Relaxed crystal structures

CdP2O6 (P212121), relaxed in r2SCAN:
{"group": "P2_12_12_1", "cell": {"a": 7.389, "b": 7.464, "c": 8.51}, "sites": [["Cd", "4a", 0.0223, 0.1426, 0.2073], ["P", "4a", 0.1185, 0.5591, 0.6611], ["P", "4a", 0.1554, 0.163, 0.5955], ["O", "4a", 0.006, 0.5586, 0.8208], ["O", "4a", 0.0409, 0.6849, 0.5435], ["O", "4a", 0.0818, 0.3626, 0.5989], ["O", "4a", 0.1636, 0.1013, 0.4309], ["O", "4a", 0.1735, 0.8533, 0.1891], ["O", "4a", 0.1857, 0.4209, 0.2051]]}

BeP2O6 (P43212), relaxed in r2SCAN:
{"group": "P4_32_12", "cell": {"a": 7.292, "c": 7.936}, "sites": [["Be", "4a", 0.4163, 0.4163, 0], ["P", "8b", 0.3201, 0.1208, 0.2609], ["O", "8b", 0.4302, 0.1154, 0.4327], ["O", "8b", 0.1246, 0.1101, 0.3094], ["O", "8b", 0.3818, 0.2762, 0.1549]]}

BPO4 (P61), relaxed in r2SCAN:
{"group": "P6_1", "cell": {"a": 4.47, "c": 22.485}, "sites": [["B", "6a", 0.6051, 0.3296, 0.9583], ["P", "6a", 0.2776, 0.6709, 0.0004], ["O", "6a", 0.4049, 0.7, 0.0642], ["O", "6a", 0.3065, 0.0088, 0.9784], ["O", "6a", 0.5119, 0.5986, 0.9603], ["O", "6a", 0.8951, 0.3969, -0.0024]]}
